Relaxed structures: Hg0.25Mg0.75S0.875Te0.125/GaAs0.25P0.375Sb0.375 on InP(110)

Each layer is strained to the substrate's lattice, and an alloy is one quasirandom cell.

Bulk GaAs0.25P0.375Sb0.375, strained in its (110) plane (4 As, 16 Ga, 6 P and 6 Sb atoms), relaxed in r2SCAN+rVV10:
32
Lattice="8.3226 0 0 0 11.77 0 0 0 8.0313" pbc="T T T"
Ga 4.29 0.119 1.02
Ga 8.188 0.073 1.002
Sb 2.074 4.342 1.018
Sb 6.246 4.349 1.014
Ga 4.156 5.903 0.994
Sb 2.077 10.392 1.013
P 6.243 10.427 1.022
Ga 0 5.974 1.113
Ga 6.301 9.006 3.04
P 4.197 1.429 3.065
As 8.295 1.438 3.062
Ga 2.139 2.749 3.094
Ga 6.192 2.816 3.15
Sb 4.182 7.408 3.083
As 8.28 7.419 3.104
Ga 1.993 8.873 3.173
As 2.086 4.303 5.005
P 6.241 4.294 5.003
Ga 4.24 5.641 5.012
Ga 8.244 5.719 4.96
P 2.075 10.413 4.99
P 6.248 10.419 5.005
Ga 8.317 11.701 5.01
Ga 4.174 11.756 5.001
Ga 2.089 8.958 6.847
Ga 2.122 2.768 6.943
Ga 6.212 2.829 6.883
Sb 4.2 7.422 6.942
P 4.197 1.426 6.974
As 8.297 1.431 6.968
Sb 8.291 7.429 6.977
Ga 6.24 9.097 7.01

A superlattice of the two layers (8 As, 32 Ga, 8 Hg, 24 Mg, 12 P, 28 S, 12 Sb and 4 Te atoms), relaxed in r2SCAN:
128
Lattice="8.3226 0 0 0 11.77 0 0 0 32.2233" pbc="T T T"
Mg 4.151 0.001 0.906
Hg 0.018 0.142 0.858
S 6.2 4.044 0.917
Hg 0.002 5.641 0.876
S 2.162 10.297 0.934
S 2.12 4.042 1.016
Hg 4.139 5.8 1.034
S 6.153 10.293 0.95
Mg 6.25 2.493 2.83
S 4.132 1.238 3.032
Mg 2.24 8.895 2.982
Mg 6.074 8.855 3.017
Mg 2.101 2.699 3.099
Te 0.024 7.322 3.126
S 0.049 1.31 3.18
S 4.13 7.384 3.177
Te 6.213 4.352 4.846
S 2.131 4.224 5.086
Mg 3.956 5.893 5.095
S 2.106 10.204 5.057
S 6.219 10.218 5.077
Mg 0.011 11.528 5.072
Mg 4.154 11.585 5.065
Mg 0.209 5.72 5.321
Hg 6.218 2.586 6.927
S 0.103 1.246 7.023
Mg 2.105 2.711 7.043
Mg 2.083 8.704 7.038
Mg 6.242 8.668 7.034
S 4.047 1.203 7.069
S 0.027 7.329 7.124
S 4.137 7.323 7.062
S 6.22 4.114 9.044
S 2.205 10.14 9.017
S 2.117 4.101 9.058
Hg 8.313 5.604 9.147
Hg 4.181 5.691 9.078
S 6.144 10.128 9.057
Hg 0.022 11.505 9.11
Mg 4.158 11.602 9.071
Mg 6.244 2.507 10.878
S 4.138 1.23 11.107
Mg 2.109 2.709 11.073
S 4.148 7.315 11.145
Mg 6.075 8.823 11.133
Mg 2.285 8.874 11.061
S 0.048 1.295 11.179
Te 0.054 7.333 11.286
Te 6.22 4.264 12.945
S 2.133 4.175 13.084
Mg 3.99 5.817 13.076
S 2.128 10.262 13.077
Mg 8.319 11.555 13.126
S 6.22 10.23 13.158
Mg 4.193 11.638 13.19
Mg 0.188 5.63 13.444
Mg 2.088 2.611 15.008
S 4.158 7.358 15.029
Mg 2.079 8.727 14.991
S 0.038 1.207 15.152
S 8.306 7.368 15.225
Mg 6.221 8.843 15.207
S 4.136 1.227 15.262
Hg 6.262 2.822 15.324
Ga 4.086 6.083 17.028
Sb 2.035 4.488 17.059
Ga 8.212 0.071 17.238
Sb 2.071 10.387 17.202
P 6.248 10.473 17.246
Sb 6.233 4.623 17.312
Ga 0.04 6.166 17.277
Ga 4.269 0.068 17.355
P 4.183 1.594 19.234
As 8.296 1.608 19.183
Ga 2.134 2.955 19.213
Sb 4.171 7.57 19.172
As 8.283 7.593 19.274
Ga 6.301 9.17 19.26
Ga 6.185 2.977 19.357
Ga 1.989 9.035 19.415
Ga 4.233 5.79 21.111
Ga 8.236 5.862 21.098
Ga 8.313 0.11 21.162
Ga 4.165 0.163 21.183
P 6.233 4.442 21.214
As 2.08 4.454 21.167
P 2.071 10.586 21.209
P 6.241 10.59 21.203
As 8.291 1.598 23.127
Ga 2.117 2.93 23.118
Ga 6.201 2.99 23.092
Sb 4.196 7.579 23.06
Sb 8.285 7.586 23.109
Ga 2.083 9.12 23.055
P 4.189 1.59 23.151
Ga 6.236 9.258 23.188
Ga 8.185 0.23 25.18
Ga 4.283 0.276 25.207
Sb 2.072 4.497 25.237
Sb 6.242 4.51 25.25
Ga 4.152 6.065 25.16
P 6.238 10.587 25.223
Ga 0 6.129 25.269
Sb 2.073 10.547 25.26
P 4.196 1.582 27.24
As 8.289 1.589 27.239
As 8.275 7.579 27.248
Ga 6.301 9.169 27.228
Ga 2.136 2.902 27.329
Sb 4.181 7.571 27.263
Ga 6.188 2.975 27.389
Ga 1.986 9.022 27.421
Ga 8.25 5.901 29.099
Ga 8.32 0.079 29.179
Ga 4.164 0.159 29.17
As 2.078 4.48 29.244
P 6.239 4.472 29.249
Ga 4.224 5.798 29.187
P 6.243 10.56 29.21
P 2.075 10.553 29.261
As 8.32 1.662 31.047
P 4.173 1.569 31.1
Ga 6.156 2.951 31.093
Sb 8.316 7.525 31.143
Ga 2.09 9.097 31.142
Ga 6.233 9.11 31.131
Ga 2.175 2.923 31.17
Sb 4.169 7.505 31.175
